Relaxed structures from a DFT study of Os on Si's site in SiC (P63mc)

They can include metastable forms and reference structures, such as a clean host or a free molecule. Learned potentials proposed many of the starting structures, and made any amorphous part.

A periodic cell (C200OsSi199, charge +1, net moment 1 μB), relaxed in HSE06:
400
Lattice="15.3638 0 0 -7.6819 13.3055 0 0 0 20.1123" pbc="T T T"
C 3.062 0.003 1.873
C 6.145 -0.001 1.905
C 9.228 0.003 1.873
C 12.292 0 1.882
C 15.361 0 1.882
C -1.537 2.661 1.884
C 1.535 2.661 1.884
C 4.604 2.666 1.883
C 7.687 2.666 1.882
C 10.755 2.661 1.884
C -3.073 5.321 1.884
C -0.001 5.321 1.884
C 3.071 5.322 1.883
C 6.145 5.323 1.886
C 9.22 5.322 1.883
C -1.537 7.981 1.883
C 1.536 7.98 1.882
C 4.609 7.983 1.885
C 7.682 7.983 1.885
C 10.754 7.98 1.882
C -3.076 10.633 1.875
C 0.002 10.633 1.875
C 3.073 10.643 1.884
C 6.145 10.644 1.884
C 9.217 10.643 1.884
Si -0.002 1.774 2.511
Si 3.067 1.775 2.507
Si 6.145 1.797 2.48
Si 9.223 1.775 2.507
Si 12.293 1.774 2.511
Si -1.537 4.434 2.512
Si 1.535 4.436 2.512
Si 4.606 4.443 2.511
Si 7.684 4.443 2.51
Si 10.756 4.436 2.512
Si -3.074 7.093 2.511
Si 0 7.093 2.511
Si 3.073 7.096 2.511
Si 6.145 7.098 2.513
Si 9.218 7.096 2.511
Si -4.615 9.749 2.507
Si 1.541 9.749 2.508
Si -1.537 9.751 2.508
Si 4.61 9.756 2.512
Si 7.68 9.756 2.512
Si -6.153 12.416 2.506
Si -3.1 12.403 2.469
Si 0.026 12.404 2.47
Si 3.079 12.416 2.506
Si 6.145 12.417 2.51
C -0.003 1.773 4.405
C 3.067 1.774 4.404
C 9.223 1.774 4.404
C 12.293 1.773 4.405
C 6.145 1.874 4.399
C -1.537 4.434 4.405
C 1.535 4.435 4.406
C 10.755 4.435 4.406
C 4.602 4.454 4.405
C 7.688 4.453 4.405
C -3.074 7.092 4.405
C 0.001 7.092 4.405
C 3.074 7.097 4.404
C 6.145 7.099 4.406
C 9.216 7.097 4.404
C -4.62 9.742 4.402
C -1.537 9.746 4.405
C 1.547 9.742 4.402
C 4.61 9.757 4.405
C 7.68 9.757 4.405
C -6.156 12.414 4.401
C -3.14 12.361 4.368
C 0.066 12.361 4.369
C 3.082 12.414 4.401
C 6.145 12.416 4.403
Si 3.035 0.011 5.04
Os 6.145 0.008 4.98
Si 9.255 0.011 5.04
Si 12.298 0.002 5.029
Si 15.356 0.002 5.029
Si -1.537 2.662 5.028
Si 1.526 2.665 5.029
Si 4.568 2.698 5.044
Si 7.722 2.698 5.044
Si 10.764 2.665 5.029
Si -3.072 5.319 5.028
Si -0.002 5.319 5.028
Si 3.064 5.331 5.031
Si 6.145 5.331 5.031
Si 9.226 5.331 5.031
Si -1.537 7.969 5.029
Si 1.538 7.972 5.029
Si 4.609 7.984 5.028
Si 7.681 7.984 5.028
Si 10.752 7.972 5.029
Si -3.085 10.593 5.042
Si 0.011 10.593 5.042
Si 3.078 10.639 5.028
Si 6.145 10.643 5.027
Si 9.213 10.639 5.028
C 3.066 0 6.916
C 9.224 0 6.916
C 12.293 0 6.913
C 15.361 0 6.913
C -1.537 2.661 6.914
C 1.534 2.662 6.915
C 4.601 2.67 6.921
C 7.689 2.67 6.921
C 10.756 2.662 6.915
C -3.073 5.322 6.914
C -0.001 5.322 6.914
C 3.07 5.326 6.915
C 6.145 5.324 6.914
C 9.221 5.326 6.915
C -4.609 7.983 6.914
C -1.537 7.982 6.915
C 1.535 7.983 6.915
C 4.609 7.984 6.913
C 7.682 7.984 6.913
C -6.146 10.644 6.912
C -3.074 10.641 6.919
C 0.001 10.641 6.919
C 3.072 10.644 6.913
C 6.145 10.644 6.913
C 6.145 0.022 6.955
Si 1.526 0.89 7.549
Si 10.764 0.89 7.549
Si 13.827 0.888 7.545
Si -0.003 3.55 7.546
Si 12.293 3.55 7.546
Si 6.145 3.555 7.549
Si -1.537 6.207 7.546
Si 1.533 6.21 7.547
Si 4.607 6.212 7.545
Si 7.683 6.212 7.545
Si 10.757 6.21 7.547
Si 3.073 8.869 7.545
Si 6.145 8.871 7.544
Si 9.217 8.869 7.545
Si -4.615 11.529 7.548
Si 1.541 11.529 7.548
Si 4.61 11.531 7.544
Si 7.68 11.531 7.544
Si 4.577 0.905 7.564
Si 7.713 0.905 7.564
Si 3.063 3.558 7.552
Si 9.227 3.558 7.552
Si -3.074 8.862 7.551
Si 0 8.862 7.551
Si -1.537 11.508 7.555
C 1.535 0.889 9.437
C 4.604 0.892 9.445
C 7.686 0.892 9.445
C 10.756 0.889 9.437
C 13.827 0.888 9.435
C -0.001 3.549 9.436
C 6.145 3.549 9.437
C 12.291 3.549 9.436
C 3.07 3.552 9.439
C 9.22 3.551 9.439
C -1.537 6.21 9.436
C 1.535 6.211 9.436
C 4.608 6.21 9.435
C 7.682 6.21 9.435
C 10.755 6.211 9.436
C -3.073 8.871 9.438
C -0.001 8.871 9.438
C 3.072 8.871 9.435
C 6.145 8.871 9.434
C 9.218 8.871 9.435
C -4.61 11.534 9.435
C -1.537 11.535 9.437
C 1.536 11.533 9.435
C 4.609 11.532 9.434
C 7.681 11.532 9.434
Si 3.067 0 10.063
Si 6.145 0.005 10.062
Si 9.223 0 10.063
Si 12.292 0 10.059
Si 15.362 0 10.059
Si -1.537 2.662 10.058
Si 1.534 2.663 10.061
Si 4.607 2.669 10.064
Si 7.684 2.669 10.064
Si 10.757 2.663 10.061
Si -3.073 5.323 10.059
Si -0.001 5.323 10.059
Si 3.071 5.326 10.06
Si 6.145 5.326 10.059
Si 9.219 5.326 10.06
Si -4.611 7.984 10.059
Si -1.537 7.982 10.061
Si 1.537 7.984 10.059
Si 4.609 7.985 10.058
Si 7.681 7.985 10.058
Si -3.077 10.644 10.06
Si 0.003 10.644 10.06
Si 3.074 10.644 10.058
Si 6.145 10.645 10.057
Si 9.216 10.644 10.058
C -0.001 0.001 11.943
C 3.072 0.001 11.945
C 6.145 0.002 11.943
C 9.219 0.001 11.945
C 12.291 0.001 11.943
C -1.537 2.662 11.943
C 1.536 2.662 11.944
C 4.608 2.664 11.945
C 7.682 2.664 11.945
C 10.755 2.662 11.944
C -3.073 5.323 11.943
C -0.001 5.323 11.943
C 3.072 5.324 11.944
C 6.145 5.324 11.943
C 9.218 5.324 11.944
C -4.61 7.984 11.943
C -1.537 7.984 11.943
C 1.536 7.984 11.943
C 4.609 7.984 11.942
C 7.682 7.984 11.942
C -6.146 10.645 11.942
C -3.073 10.646 11.943
C -0.001 10.646 11.943
C 3.072 10.645 11.942
C 6.145 10.645 11.942
Si -0.001 1.775 12.572
Si 3.071 1.776 12.573
Si 6.145 1.777 12.574
Si 9.219 1.776 12.573
Si 12.291 1.775 12.572
Si -1.537 4.436 12.572
Si 1.536 4.437 12.572
Si 4.609 4.438 12.574
Si 7.682 4.438 12.574
Si 10.755 4.437 12.572
Si -3.073 7.097 12.572
Si 0 7.097 12.572
Si 3.073 7.098 12.572
Si 6.145 7.098 12.572
Si 9.218 7.098 12.572
Si -4.61 9.758 12.572
Si -1.537 9.758 12.572
Si 1.537 9.758 12.572
Si 4.609 9.758 12.571
Si 7.681 9.758 12.571
Si -6.147 12.419 12.573
Si -3.074 12.42 12.573
Si 0 12.42 12.573
Si 3.074 12.419 12.573
Si 6.145 12.419 12.572
C -0.001 1.774 14.463
C 3.072 1.775 14.463
C 6.145 1.775 14.464
C 9.218 1.775 14.463
C 12.291 1.774 14.463
C -1.537 4.436 14.462
C 1.536 4.436 14.463
C 4.609 4.436 14.464
C 7.681 4.436 14.464
C 10.754 4.436 14.463
C -3.073 7.097 14.462
C 0 7.097 14.462
C 3.073 7.097 14.463
C 6.145 7.097 14.463
C 9.218 7.097 14.463
C -4.609 9.758 14.462
C -1.537 9.758 14.462
C 1.536 9.758 14.462
C 4.609 9.758 14.462
C 7.681 9.758 14.462
C -6.146 12.419 14.463
C -3.073 12.419 14.463
C -0.001 12.419 14.463
C 3.073 12.419 14.463
C 6.145 12.419 14.462
Si -0.001 0 15.083
Si 3.072 0.001 15.083
Si 6.145 0.001 15.083
Si 9.218 0.001 15.083
Si 12.291 0 15.083
Si -1.537 2.662 15.083
Si 1.535 2.662 15.083
Si 4.608 2.662 15.083
Si 7.682 2.662 15.083
Si 10.755 2.662 15.083
Si -3.073 5.323 15.083
Si -0.001 5.323 15.083
Si 3.072 5.323 15.083
Si 6.145 5.324 15.084
Si 9.218 5.323 15.083
Si -4.61 7.984 15.082
Si -1.537 7.983 15.082
Si 1.536 7.984 15.083
Si 4.609 7.984 15.083
Si 7.681 7.984 15.083
Si -6.146 10.645 15.083
Si -3.073 10.645 15.083
Si 0 10.645 15.083
Si 3.073 10.645 15.083
Si 6.145 10.645 15.083
C -0.001 0 16.968
C 3.072 0 16.97
C 6.145 0 16.97
C 9.218 0 16.97
C 12.291 0 16.968
C -1.537 2.661 16.969
C 1.536 2.662 16.968
C 4.609 2.662 16.97
C 7.682 2.662 16.97
C 10.755 2.662 16.969
C -3.073 5.322 16.969
C -0.001 5.322 16.969
C 3.072 5.323 16.969
C 6.145 5.323 16.97
C 9.218 5.323 16.969
C -4.61 7.983 16.968
C -1.537 7.983 16.968
C 1.536 7.983 16.968
C 4.609 7.983 16.97
C 7.681 7.983 16.97
C -6.146 10.644 16.969
C -3.073 10.644 16.969
C -0.001 10.644 16.969
C 3.073 10.644 16.969
C 6.145 10.644 16.969
Si 1.534 0.888 17.593
Si 4.609 0.888 17.595
Si 7.682 0.888 17.595
Si 10.756 0.888 17.593
Si 13.827 0.887 17.596
Si -0.001 3.549 17.596
Si 3.071 3.549 17.595
Si 6.145 3.55 17.596
Si 9.219 3.549 17.595
Si 12.291 3.549 17.596
Si -1.537 6.209 17.596
Si 1.536 6.209 17.596
Si 4.609 6.21 17.597
Si 7.682 6.21 17.597
Si 10.755 6.209 17.596
Si -3.073 8.868 17.593
Si 0 8.868 17.593
Si 3.073 8.87 17.596
Si 6.145 8.87 17.597
Si 9.218 8.87 17.596
Si -4.611 11.531 17.594
Si -1.537 11.531 17.595
Si 1.537 11.531 17.594
Si 4.609 11.531 17.596
Si 7.681 11.531 17.596
C 1.533 0.889 19.485
C 4.608 0.887 19.491
C 7.682 0.887 19.491
C 10.757 0.889 19.485
C 13.827 0.887 19.488
C -0.001 3.548 19.489
C 3.071 3.549 19.489
C 6.145 3.549 19.49
C 9.219 3.549 19.489
C 12.291 3.548 19.489
C -1.537 6.208 19.489
C 1.535 6.208 19.488
C 4.608 6.209 19.49
C 7.682 6.209 19.49
C 10.755 6.208 19.488
C -3.073 8.866 19.486
C -0.001 8.867 19.486
C 3.072 8.87 19.489
C 6.145 8.87 19.49
C 9.218 8.87 19.489
C -4.61 11.531 19.487
C -1.537 11.531 19.491
C 1.537 11.531 19.487
C 4.609 11.531 19.489
C 7.681 11.531 19.489
Si 3.066 0.001 20.098
Si 6.145 0 20.102
Si 9.224 0.001 20.098
Si 12.292 0 20.107
Si 15.362 0 20.107
Si -1.537 2.661 20.108
Si 1.534 2.662 20.107
Si 4.606 2.664 20.102
Si 7.684 2.664 20.102
Si 10.756 2.662 20.107
Si -3.073 5.321 20.108
Si -0.001 5.321 20.108
Si 3.071 5.323 20.108
Si 6.145 5.324 20.109
Si 9.219 5.323 20.108
Si -1.537 7.98 20.107
Si 1.536 7.981 20.107
Si 4.609 7.983 20.109
Si 7.681 7.983 20.109
Si 10.754 7.981 20.107
Si -3.075 10.638 20.099
Si 0.002 10.638 20.099
Si 3.074 10.643 20.107
Si 6.145 10.644 20.109
Si 9.216 10.643 20.107

A periodic cell (C200OsSi199), relaxed in HSE06:
400
Lattice="15.3638 0 0 -7.6819 13.3055 0 0 0 20.1123" pbc="T T T"
Si 6.146 0 -0.001
Si 9.218 0 -0.001
Si 12.291 0 -0.001
Si -1.536 2.661 0
Si 4.609 2.661 0
Si 7.682 2.661 -0.001
Si 10.754 2.661 -0.001
Si 1.536 7.983 0
Si 0 10.645 -0.001
Si 3.073 10.645 -0.001
C 1.536 2.57 1.849
C -0.078 5.367 1.85
C 3.151 5.368 1.849
C 6.147 -0.001 1.886
C 9.218 0 1.885
C 12.289 -0.001 1.886
C 4.613 2.659 1.887
C 7.684 2.661 1.886
C 10.753 2.661 1.886
C 13.823 2.659 1.887
C 6.165 5.326 1.882
C 9.218 5.324 1.884
C 12.271 5.326 1.882
C -1.55 7.998 1.882
C 1.536 7.988 1.887
C 4.622 7.998 1.882
C 7.684 7.985 1.883
C 10.752 7.985 1.883
C -3.074 10.644 1.884
C 0 10.646 1.886
C 3.073 10.646 1.886
C 6.147 10.644 1.884
C 9.218 10.642 1.883
C -4.603 13.286 1.882
C 7.676 13.286 1.882
Si -0.017 1.748 2.518
Si 3.09 1.748 2.518
Si 6.149 1.772 2.515
Si 9.218 1.773 2.515
Si 12.287 1.772 2.515
Si -1.567 4.433 2.518
Os 1.537 4.435 2.519
Si 4.64 4.433 2.518
Si 7.69 4.435 2.515
Si 10.747 4.435 2.515
Si -3.078 7.1 2.514
Si -0.014 7.124 2.518
Si 3.086 7.124 2.518
Si 6.151 7.1 2.514
Si 9.218 7.097 2.513
Si -4.61 9.757 2.513
Si -1.54 9.764 2.515
Si 1.536 9.762 2.515
Si 4.613 9.764 2.515
Si 7.682 9.757 2.513
Si -6.146 12.412 2.514
Si -3.069 12.412 2.515
Si 0.001 12.419 2.515
Si 3.072 12.419 2.515
Si 6.141 12.412 2.515
C 0 1.77 4.409
C 3.073 1.77 4.409
C 6.146 1.774 4.407
C 9.218 1.774 4.407
C 12.291 1.774 4.407
C -1.54 4.437 4.409
C 4.613 4.437 4.409
C 7.683 4.435 4.407
C 10.753 4.435 4.407
C -3.074 7.097 4.406
C -0.004 7.099 4.409
C 3.076 7.099 4.409
C 6.147 7.097 4.406
C 9.218 7.096 4.406
C -4.609 9.757 4.406
C -1.537 9.759 4.407
C 1.536 9.758 4.407
C 4.61 9.759 4.407
C 7.682 9.757 4.406
C -6.146 12.417 4.406
C -3.072 12.417 4.407
C 0 12.419 4.407
C 3.072 12.419 4.407
C 6.145 12.417 4.407
C 1.536 4.436 4.527
Si 6.146 0 5.028
Si 9.218 0 5.028
Si 12.291 0 5.028
Si -1.536 2.661 5.029
Si 4.609 2.661 5.029
Si 7.682 2.661 5.028
Si 10.754 2.661 5.028
Si 6.148 5.323 5.029
Si 9.218 5.323 5.028
Si 12.288 5.323 5.03
Si -4.61 7.984 5.028
Si -1.539 7.985 5.03
Si 1.536 7.983 5.029
Si 4.611 7.985 5.029
Si 7.683 7.984 5.028
Si -6.146 10.644 5.028
Si -3.073 10.644 5.028
Si 0 10.645 5.028
Si 3.073 10.645 5.028
Si 6.146 10.644 5.028
Si -4.609 13.303 5.029
Si 7.681 13.303 5.029
Si 1.536 2.65 5.051
Si -0.011 5.328 5.051
Si 3.083 5.328 5.051
C 6.145 0 6.914
C 9.218 0 6.914
C 12.291 0 6.914
C -1.536 2.661 6.915
C 1.536 2.651 6.934
C 4.609 2.661 6.915
C 7.682 2.661 6.914
C 10.755 2.661 6.914
C -3.075 5.323 6.916
C -0.009 5.327 6.935
C 3.081 5.327 6.934
C 6.147 5.323 6.916
C 9.218 5.323 6.914
C -4.61 7.984 6.914
C -1.538 7.984 6.916
C 1.536 7.983 6.915
C 4.611 7.984 6.916
C 7.682 7.984 6.914
C -6.146 10.644 6.914
C -3.073 10.644 6.914
C 0 10.644 6.914
C 3.073 10.644 6.914
C 6.146 10.644 6.914
C -7.682 13.304 6.916
C -4.609 13.304 6.916
Si 4.609 0.887 7.543
Si 7.682 0.887 7.542
Si 10.755 0.887 7.542
Si 13.828 0.887 7.543
Si -0.001 3.548 7.549
Si 3.073 3.548 7.549
Si 6.146 3.549 7.543
Si 9.218 3.548 7.543
Si 12.291 3.549 7.543
Si 1.536 6.21 7.549
Si 7.683 6.21 7.543
Si 10.753 6.21 7.543
Si -3.074 8.871 7.543
Si -0.001 8.87 7.543
Si 3.073 8.87 7.543
Si 6.146 8.871 7.543
Si 9.218 8.87 7.543
Si -4.609 11.53 7.543
Si -1.537 11.531 7.543
Si 1.536 11.532 7.542
Si 4.609 11.531 7.543
Si 7.682 11.53 7.543
Si 1.536 0.881 7.552
Si -1.542 6.213 7.552
Si 4.614 6.212 7.552
C 1.536 0.883 9.441
C 4.609 0.887 9.435
C 7.682 0.887 9.434
C 10.755 0.887 9.434
C 13.828 0.887 9.435
C -0.001 3.548 9.439
C 3.073 3.548 9.439
C 6.146 3.549 9.435
C 9.218 3.548 9.434
C 12.291 3.549 9.435
C -1.54 6.211 9.441
C 1.536 6.21 9.439
C 4.612 6.211 9.441
C 7.682 6.21 9.435
C 10.754 6.21 9.435
C -3.074 8.871 9.435
C 0 8.87 9.435
C 3.073 8.87 9.435
C 6.146 8.871 9.435
C 9.218 8.87 9.434
C -4.609 11.531 9.435
C -1.537 11.531 9.434
C 1.536 11.532 9.434
C 4.609 11.531 9.434
C 7.682 11.531 9.435
Si 6.146 0 10.055
Si 9.218 0 10.055
Si 12.291 0 10.055
Si -1.537 2.661 10.057
Si 1.536 2.66 10.058
Si 4.61 2.661 10.057
Si 7.682 2.661 10.055
Si 10.754 2.661 10.055
Si -0.001 5.323 10.058
Si 3.074 5.323 10.058
Si 6.147 5.322 10.058
Si 9.218 5.322 10.055
Si 12.289 5.322 10.058
Si -4.61 7.984 10.056
Si -1.538 7.985 10.058
Si 1.536 7.984 10.057
Si 4.61 7.985 10.058
Si 7.682 7.984 10.056
Si -6.146 10.644 10.056
Si -3.073 10.644 10.055
Si 0 10.645 10.055
Si 3.073 10.645 10.055
Si 6.145 10.644 10.055
Si -4.609 13.304 10.058
Si 7.681 13.304 10.058
C -0.001 -0.001 11.943
C 3.073 -0.001 11.943
C 6.146 0 11.941
C 9.218 0 11.941
C 12.29 0 11.941
C -1.537 2.661 11.942
C 1.536 2.661 11.943
C 4.61 2.661 11.942
C 7.682 2.661 11.941
C 10.754 2.661 11.941
C -3.074 5.322 11.943
C -0.001 5.323 11.943
C 3.073 5.323 11.943
C 6.146 5.322 11.943
C 9.218 5.322 11.941
C -4.609 7.983 11.941
C -1.537 7.984 11.943
C 1.536 7.984 11.942
C 4.609 7.984 11.943
C 7.682 7.983 11.941
C -6.146 10.644 11.941
C -3.073 10.645 11.941
C 0 10.645 11.941
C 3.073 10.645 11.941
C 6.145 10.645 11.941
Si -0.001 1.774 12.57
Si 3.073 1.774 12.57
Si 6.146 1.774 12.57
Si 9.218 1.774 12.57
Si 12.29 1.774 12.57
Si -1.537 4.435 12.57
Si 1.536 4.435 12.57
Si 4.61 4.435 12.57
Si 7.683 4.435 12.57
Si 10.754 4.435 12.57
Si -3.073 7.097 12.57
Si 0 7.097 12.57
Si 3.073 7.097 12.57
Si 6.146 7.097 12.57
Si 9.218 7.096 12.569
Si -4.609 9.758 12.569
Si -1.536 9.758 12.57
Si 1.536 9.758 12.57
Si 4.609 9.758 12.57
Si 7.682 9.758 12.569
Si -6.146 12.418 12.57
Si -3.072 12.418 12.57
Si 0 12.419 12.57
Si 3.072 12.419 12.57
Si 6.144 12.418 12.57
C -0.001 1.774 14.461
C 3.073 1.774 14.461
C 6.146 1.774 14.461
C 9.218 1.774 14.462
C 12.29 1.774 14.461
C -1.537 4.435 14.461
C 1.536 4.435 14.461
C 4.61 4.435 14.461
C 7.683 4.434 14.461
C 10.754 4.434 14.461
C -3.073 7.096 14.461
C 0 7.097 14.461
C 3.073 7.097 14.461
C 6.146 7.096 14.461
C 9.218 7.096 14.461
C -4.609 9.758 14.461
C -1.536 9.759 14.461
C 1.536 9.758 14.461
C 4.609 9.759 14.461
C 7.682 9.758 14.461
C -6.146 12.418 14.461
C -3.072 12.418 14.461
C 0 12.419 14.462
C 3.072 12.419 14.462
C 6.144 12.418 14.461
Si 3.074 -0.001 15.08
Si 6.146 0 15.083
Si 9.218 0 15.083
Si 12.29 0 15.083
Si 15.362 -0.001 15.08
Si -1.537 2.661 15.081
Si 1.536 2.661 15.08
Si 4.61 2.661 15.081
Si 7.682 2.661 15.083
Si 10.754 2.661 15.083
Si -0.001 5.323 15.08
Si 3.073 5.323 15.08
Si 6.147 5.322 15.08
Si 9.218 5.322 15.082
Si 12.29 5.322 15.08
Si -4.609 7.983 15.081
Si -1.537 7.985 15.08
Si 1.536 7.985 15.081
Si 4.609 7.985 15.08
Si 7.682 7.983 15.081
Si -6.146 10.644 15.081
Si -3.073 10.645 15.082
Si 0 10.645 15.083
Si 3.073 10.645 15.083
Si 6.145 10.645 15.082
C 6.146 0 16.969
C 9.218 0 16.97
C 12.291 0 16.969
C 1.536 2.659 16.966
C 4.611 2.66 16.966
C 7.682 2.661 16.969
C 10.754 2.661 16.969
C 13.826 2.66 16.966
C -0.002 5.323 16.966
C 3.074 5.323 16.966
C 6.148 5.321 16.965
C 9.218 5.322 16.967
C 12.288 5.321 16.965
C -4.61 7.984 16.967
C -1.537 7.986 16.965
C 1.536 7.985 16.966
C 4.61 7.986 16.965
C 7.682 7.984 16.967
C -6.146 10.644 16.967
C -3.073 10.645 16.967
C 0 10.645 16.969
C 3.073 10.645 16.969
C 6.145 10.645 16.967
C -4.607 13.304 16.965
C 7.68 13.304 16.965
Si 1.536 0.881 17.587
Si 4.609 0.887 17.597
Si 7.682 0.887 17.598
Si 10.754 0.887 17.598
Si 13.827 0.887 17.597
Si -0.002 3.547 17.591
Si 3.075 3.547 17.591
Si 6.146 3.548 17.597
Si 9.218 3.548 17.598
Si 12.291 3.548 17.597
Si -1.542 6.213 17.587
Si 1.536 6.212 17.591
Si 4.615 6.212 17.587
Si 7.683 6.21 17.595
Si 10.753 6.21 17.595
Si -3.074 8.871 17.595
Si 0 8.871 17.597
Si 3.073 8.871 17.597
Si 6.146 8.871 17.595
Si 9.218 8.87 17.596
Si -4.609 11.53 17.595
Si -1.537 11.531 17.598
Si 1.536 11.532 17.598
Si 4.609 11.531 17.598
Si 7.682 11.53 17.595
C 1.536 0.872 19.474
C 4.609 0.887 19.49
C 7.682 0.887 19.49
C 10.755 0.887 19.49
C 13.828 0.887 19.49
C -0.002 3.547 19.483
C 3.074 3.547 19.483
C 6.145 3.549 19.49
C 9.218 3.548 19.49
C 12.291 3.549 19.49
C -1.55 6.217 19.474
C 1.536 6.211 19.483
C 4.622 6.217 19.474
C 7.684 6.21 19.487
C 10.752 6.21 19.487
C -3.075 8.872 19.487
C 0 8.87 19.49
C 3.073 8.87 19.49
C 6.148 8.872 19.487
C 9.218 8.87 19.488
C -4.609 11.529 19.487
C -1.537 11.531 19.49
C 1.536 11.531 19.49
C 4.609 11.531 19.49
C 7.682 11.529 19.487
Si 1.536 2.646 20.08
Si -0.013 5.33 20.08
Si 3.086 5.33 20.08
Si 6.15 5.324 20.107
Si 9.218 5.323 20.11
Si 12.286 5.324 20.107
Si -4.61 7.984 20.109
Si -1.54 7.987 20.107
Si 4.613 7.987 20.107
Si 7.683 7.984 20.109
Si -6.146 10.643 20.109
Si -3.073 10.644 20.11
Si 6.146 10.644 20.11
Si -4.608 13.301 20.107
Si 7.68 13.301 20.107
